Relaxed structures: P4/nmm BiOBr(001) on R-3c LaAlO3(01-12)

2 cells of BiOBr(001) on 1 of LaAlO3(01-12), with [1-10] along [01-1-1]; the film is strained by −3.6% and −3.8% in the plane and +5.6% along its normal. The learned potential PET-MAD placed the film on the substrate, for up to three pairs of terminations. DFT then relaxed up to 6 Å on each side of the interface, with the rest of the substrate held and the rest of the film rigid, and the same atoms of each slab alone.

The interface (10 Al, 12 Bi, 12 Br, 10 La and 42 O atoms), relaxed in r2SCAN+rVV10:
86
Lattice="5.3394 0 0 0 5.3496 0 0 0 57.6" pbc="T T F"
O 5.307 0.325 6.505
La 5.307 2.429 6.777
O 1.272 3.896 8.297
O 3.967 3.921 8.288
Al 5.299 5.266 8.297
O 1.316 1.389 8.538
O 3.975 1.41 8.541
Al 2.634 2.71 8.622
La 2.624 0.03 10.237
O 5.309 5.194 10.268
La 5.296 2.684 10.362
O 2.642 2.849 10.39
O 3.899 1.262 12.11
O 1.229 1.413 12.11
Al 5.309 0 12.216
Al 2.639 2.675 12.216
O 4.049 3.937 12.322
O 1.38 4.087 12.322
La 2.644 0 14.106
O 5.314 0.15 14.106
O 2.644 2.524 14.106
La 5.314 2.675 14.106
O 1.239 3.937 15.889
O 3.909 4.087 15.889
Al 5.319 0 15.995
Al 2.649 2.675 15.995
O 1.39 1.262 16.102
O 4.06 1.413 16.102
La 2.654 0 17.885
La 5.324 2.675 17.885
O 2.654 2.825 17.885
O 5.324 5.199 17.885
O 3.919 1.262 19.668
O 1.249 1.413 19.668
Al 5.327 0.007 19.793
Al 2.659 2.672 19.755
O 4.062 3.949 19.891
O 1.394 4.092 19.905
O 2.662 2.493 21.605
La 0.001 2.677 21.633
O 5.324 0.171 21.733
La 2.672 5.333 21.76
Al 2.665 2.654 23.373
O 1.331 3.956 23.439
O 3.981 3.969 23.447
Al 5.335 0.057 23.705
O 1.328 1.439 23.717
O 4.018 1.454 23.716
La 5.335 2.852 25.206
O 5.336 5.001 25.498
Br 2.711 3.925 27.977
Br 0.044 1.297 28.117
Bi 2.712 1.282 29.714
Bi 0.043 3.933 29.702
O 1.38 2.618 31
O 4.044 2.618 31
O 1.381 5.287 31.003
O 4.043 5.287 31.003
Bi 0.042 1.268 32.293
Bi 2.712 3.958 32.3
Br 2.712 1.276 33.933
Br 0.042 3.951 33.933
Br 0.04 1.278 36.659
Br 2.709 3.953 36.659
Bi 2.708 1.279 38.296
Bi 0.038 3.954 38.296
O 1.373 2.616 39.599
O 4.043 2.614 39.598
O 1.373 5.289 39.598
O 4.043 5.29 39.599
Bi 0.043 1.279 40.901
Bi 2.713 3.954 40.901
Br 2.712 1.276 42.538
Br 0.042 3.951 42.538
Br 0.04 1.278 45.263
Br 2.709 3.953 45.263
Bi 2.707 1.281 46.894
Bi 0.037 3.955 46.894
O 1.372 2.616 48.193
O 4.041 2.615 48.192
O 1.371 5.29 48.192
O 4.042 5.29 48.193
Bi 0.039 1.279 49.491
Bi 2.708 3.953 49.491
Br 2.709 1.277 51.154
Br 0.039 3.952 51.154

The strained slab of P4/nmm BiOBr(001) alone (12 Bi, 12 Br and 12 O atoms), relaxed in r2SCAN+rVV10:
36
Lattice="5.3394 0 0 0 5.3496 0 0 0 38.4" pbc="T T F"
Br 0.042 1.271 7.649
Br 2.712 3.946 7.649
Bi 2.712 1.272 9.307
Bi 0.043 3.946 9.306
O 1.377 2.609 10.601
O 4.048 2.608 10.601
O 1.378 5.283 10.601
O 4.047 5.283 10.601
Bi 0.043 1.271 11.896
Bi 2.713 3.946 11.896
Br 2.712 1.27 13.534
Br 0.043 3.945 13.534
Br 0.04 1.272 16.26
Br 2.71 3.947 16.26
Bi 2.709 1.273 17.898
Bi 0.039 3.948 17.898
O 1.374 2.61 19.201
O 4.044 2.608 19.199
O 1.374 5.283 19.199
O 4.044 5.285 19.201
Bi 0.044 1.273 20.502
Bi 2.713 3.948 20.502
Br 2.712 1.27 22.139
Br 0.043 3.945 22.139
Br 0.04 1.272 24.865
Br 2.71 3.947 24.865
Bi 2.708 1.275 26.495
Bi 0.038 3.949 26.495
O 1.373 2.61 27.795
O 4.042 2.609 27.794
O 1.372 5.284 27.794
O 4.042 5.285 27.795
Bi 0.04 1.273 29.092
Bi 2.709 3.947 29.092
Br 2.71 1.271 30.756
Br 0.04 3.946 30.756
